Relaxed surfaces of Sr3Sn5 (Cmcm)

Miller indices refer to the conventional cell with roughly a = 10.6 Å, b = 8.6 Å, c = 10.9 Å. A slab's termination, or an adsorbate's site, needn't be the most stable one. Unless it was free, the lattice is the bulk crystal's, which may come from another functional.

A (101) slab with CO2H added as an adsorbate (1 C, 1 H, 2 O, 30 Sn and 18 Sr atoms), relaxed in RPBE with the first 26 atoms held:
52
Lattice="8.7856 0 0 0 15.6319 0 0 0 26.3305" pbc="T T F"
Sn 1.617 0.498 6.48
Sn 2.775 8.314 6.48
Sn 1.612 3.589 6.553
Sn 2.781 11.405 6.553
Sn 3.958 2.05 7.579
Sn 0.434 9.866 7.579
Sr 0.093 6.415 7.816
Sr 4.299 14.231 7.816
Sr 7.515 1.985 8.014
Sr 5.664 9.801 8.014
Sr 4.17 5.62 8.51
Sr 0.223 13.436 8.51
Sn 1.966 0.684 9.533
Sn 2.427 8.5 9.533
Sn 1.407 3.721 9.608
Sn 2.986 11.537 9.608
Sn 7.081 4.482 10.289
Sn 6.097 12.298 10.289
Sn 6.85 7.551 10.351
Sn 6.328 15.367 10.351
Sr 4.365 2.544 11.515
Sr 0.027 10.36 11.515
Sr 1.174 6.119 11.915
Sn 4.667 6.119 11.915
Sr 3.219 13.935 11.915
Sn 8.512 13.935 11.915
Sr 0.021 1.87 12.33
Sr 4.34 9.668 12.308
Sn 6.292 12.45 13.339
Sn 6.843 4.676 13.486
Sn 7.083 7.735 13.542
Sn 6.037 15.577 13.487
Sn 2.93 0.68 14.225
Sn 1.424 8.554 14.219
Sn 2.424 3.728 14.295
Sn 1.929 11.619 14.308
Sr 4.177 6.601 15.315
Sr 0.029 14.402 15.495
Sr 5.638 2.438 15.798
Sr 7.542 10.337 15.902
Sr 0.122 5.816 16.008
Sn 3.992 10.11 16.064
Sr 4.517 13.639 16.116
Sn 0.439 2.352 16.237
O 6.886 13.614 17.065
Sn 2.762 0.783 17.287
Sn 1.663 8.647 17.278
Sn 2.771 3.872 17.375
Sn 1.827 11.714 17.378
C 7.131 12.481 17.627
O 7.085 12.612 18.994
H 7.321 11.742 19.363

A (101) slab with CO2H added as an adsorbate (1 C, 1 H, 2 O, 30 Sn and 18 Sr atoms), relaxed in RPBE with the first 26 atoms held:
52
Lattice="8.7856 0 0 0 15.6319 0 0 0 26.3305" pbc="T T F"
Sn 1.617 0.498 6.48
Sn 2.775 8.314 6.48
Sn 1.612 3.589 6.553
Sn 2.781 11.405 6.553
Sn 3.958 2.05 7.579
Sn 0.434 9.866 7.579
Sr 0.093 6.415 7.816
Sr 4.299 14.231 7.816
Sr 7.515 1.985 8.014
Sr 5.664 9.801 8.014
Sr 4.17 5.62 8.51
Sr 0.223 13.436 8.51
Sn 1.966 0.684 9.533
Sn 2.427 8.5 9.533
Sn 1.407 3.721 9.608
Sn 2.986 11.537 9.608
Sn 7.081 4.482 10.289
Sn 6.097 12.298 10.289
Sn 6.85 7.551 10.351
Sn 6.328 15.367 10.351
Sr 4.365 2.544 11.515
Sr 0.027 10.36 11.515
Sr 1.174 6.119 11.915
Sn 4.667 6.119 11.915
Sr 3.219 13.935 11.915
Sn 8.512 13.935 11.915
Sr 0.044 1.875 12.314
Sr 4.352 9.702 12.331
Sn 6.869 4.669 13.439
Sn 7.109 7.75 13.465
Sn 6.348 12.474 13.494
Sn 6.098 15.539 13.519
Sn 2.967 0.724 14.222
Sn 1.427 8.515 14.244
Sn 2.495 3.773 14.294
Sn 1.863 11.569 14.253
Sr 0.198 14.42 15.32
Sr 4.339 6.691 15.489
Sr 5.689 2.415 15.795
Sr 7.442 10.143 15.935
Sr 4.285 13.643 15.979
Sr 0.064 5.766 16.131
Sn 3.926 10.259 16.117
Sn 0.482 2.315 16.179
Sn 2.808 0.81 17.29
C 6.291 7.246 17.348
Sn 1.725 8.666 17.285
Sn 1.6 11.745 17.31
Sn 2.772 3.878 17.36
O 6.989 6.257 17.684
O 6.708 8.457 17.963
H 7.462 8.235 18.567

A (101) slab with CO2H added as an adsorbate (1 C, 1 H, 2 O, 30 Sn and 18 Sr atoms), relaxed in RPBE with the first 26 atoms held:
52
Lattice="8.7856 0 0 0 15.6319 0 0 0 26.3305" pbc="T T F"
Sn 1.617 0.498 6.48
Sn 2.775 8.314 6.48
Sn 1.612 3.589 6.553
Sn 2.781 11.405 6.553
Sn 3.958 2.05 7.579
Sn 0.434 9.866 7.579
Sr 0.093 6.415 7.816
Sr 4.299 14.231 7.816
Sr 7.515 1.985 8.014
Sr 5.664 9.801 8.014
Sr 4.17 5.62 8.51
Sr 0.223 13.436 8.51
Sn 1.966 0.684 9.533
Sn 2.427 8.5 9.533
Sn 1.407 3.721 9.608
Sn 2.986 11.537 9.608
Sn 7.081 4.482 10.289
Sn 6.097 12.298 10.289
Sn 6.85 7.551 10.351
Sn 6.328 15.367 10.351
Sr 4.365 2.544 11.515
Sr 0.027 10.36 11.515
Sr 1.174 6.119 11.915
Sn 4.667 6.119 11.915
Sr 3.219 13.935 11.915
Sn 8.512 13.935 11.915
Sr 0.047 1.849 12.294
Sr 4.373 9.687 12.329
Sn 6.896 4.632 13.352
Sn 7.13 7.75 13.501
Sn 6.337 12.492 13.484
Sn 6.098 15.555 13.541
Sn 2.955 0.733 14.217
Sn 1.436 8.497 14.214
Sn 2.455 3.799 14.294
Sn 1.983 11.535 14.307
Sr 0.211 14.402 15.309
Sr 4.291 6.604 15.438
Sr 7.547 10.262 15.793
Sr 5.609 2.524 15.926
Sn 0.399 2.281 16.022
Sr 4.29 13.644 16.001
Sr 8.717 5.851 16.196
Sn 3.99 10.197 16.253
O 6.114 5.681 16.945
Sn 2.708 0.798 17.267
Sn 1.655 8.638 17.271
Sn 2.56 3.855 17.37
Sn 1.646 11.714 17.376
C 6.375 4.611 17.584
O 7.377 4.897 18.529
H 7.644 4.049 18.93

A (101) slab with CO2H added as an adsorbate (1 C, 1 H, 2 O, 30 Sn and 18 Sr atoms), relaxed in RPBE with the first 26 atoms held:
52
Lattice="8.7856 0 0 0 15.6319 0 0 0 26.3305" pbc="T T F"
Sn 1.617 0.498 6.48
Sn 2.775 8.314 6.48
Sn 1.612 3.589 6.553
Sn 2.781 11.405 6.553
Sn 3.958 2.05 7.579
Sn 0.434 9.866 7.579
Sr 0.093 6.415 7.816
Sr 4.299 14.231 7.816
Sr 7.515 1.985 8.014
Sr 5.664 9.801 8.014
Sr 4.17 5.62 8.51
Sr 0.223 13.436 8.51
Sn 1.966 0.684 9.533
Sn 2.427 8.5 9.533
Sn 1.407 3.721 9.608
Sn 2.986 11.537 9.608
Sn 7.081 4.482 10.289
Sn 6.097 12.298 10.289
Sn 6.85 7.551 10.351
Sn 6.328 15.367 10.351
Sr 4.365 2.544 11.515
Sr 0.027 10.36 11.515
Sr 1.174 6.119 11.915
Sn 4.667 6.119 11.915
Sr 3.219 13.935 11.915
Sn 8.512 13.935 11.915
Sr 0.031 1.867 12.329
Sr 4.332 9.682 12.305
Sn 6.314 12.448 13.381
Sn 6.83 4.64 13.48
Sn 7.029 7.7 13.535
Sn 6.053 15.559 13.477
Sn 2.969 0.654 14.23
Sn 2.423 3.701 14.3
Sn 1.419 8.571 14.256
Sn 1.832 11.649 14.265
Sr 4.15 6.544 15.322
Sr 0.086 14.506 15.452
Sr 5.655 2.4 15.807
Sr 7.412 10.293 15.948
Sr 0.08 5.792 15.998
Sn 3.807 10.007 16.008
Sr 4.592 13.53 16.18
Sn 0.443 2.36 16.266
Sn 2.782 0.773 17.273
Sn 1.509 8.618 17.324
Sn 1.735 11.707 17.327
O 7.03 14.213 17.294
Sn 2.779 3.879 17.364
O 6.475 12.054 17.575
C 7.079 13.114 17.947
H 7.647 13.091 18.9

A (101) slab (30 Sn and 18 Sr atoms), relaxed in RPBE with the first 26 atoms held:
48
Lattice="8.7856 0 0 0 15.6319 0 0 0 26.3305" pbc="T T F"
Sn 1.617 0.498 6.48
Sn 2.775 8.314 6.48
Sn 1.612 3.589 6.553
Sn 2.781 11.405 6.553
Sn 3.958 2.05 7.579
Sn 0.434 9.866 7.579
Sr 0.093 6.415 7.816
Sr 4.299 14.231 7.816
Sr 7.515 1.985 8.014
Sr 5.664 9.801 8.014
Sr 4.17 5.62 8.51
Sr 0.223 13.436 8.51
Sn 1.966 0.684 9.533
Sn 2.427 8.5 9.533
Sn 1.407 3.721 9.608
Sn 2.986 11.537 9.608
Sn 7.081 4.482 10.289
Sn 6.097 12.298 10.289
Sn 6.85 7.551 10.351
Sn 6.328 15.367 10.351
Sr 4.365 2.544 11.515
Sr 0.027 10.36 11.515
Sr 1.174 6.119 11.915
Sn 4.667 6.119 11.915
Sr 3.219 13.935 11.915
Sn 8.512 13.935 11.915
Sr 0.023 1.886 12.32
Sr 4.368 9.702 12.324
Sn 6.843 4.701 13.497
Sn 7.096 7.76 13.542
Sn 6.327 12.525 13.493
Sn 6.082 15.584 13.542
Sn 2.978 0.709 14.207
Sn 1.412 8.518 14.206
Sn 2.405 3.734 14.323
Sn 1.987 11.541 14.333
Sr 4.178 6.621 15.314
Sr 0.219 14.438 15.319
Sr 5.65 2.45 15.826
Sr 7.54 10.269 15.814
Sr 0.092 5.841 16.035
Sr 4.304 13.662 16.026
Sn 0.41 2.399 16.292
Sn 4.007 10.223 16.299
Sn 2.762 0.843 17.267
Sn 1.653 8.659 17.257
Sn 2.765 3.93 17.38
Sn 1.641 11.746 17.385
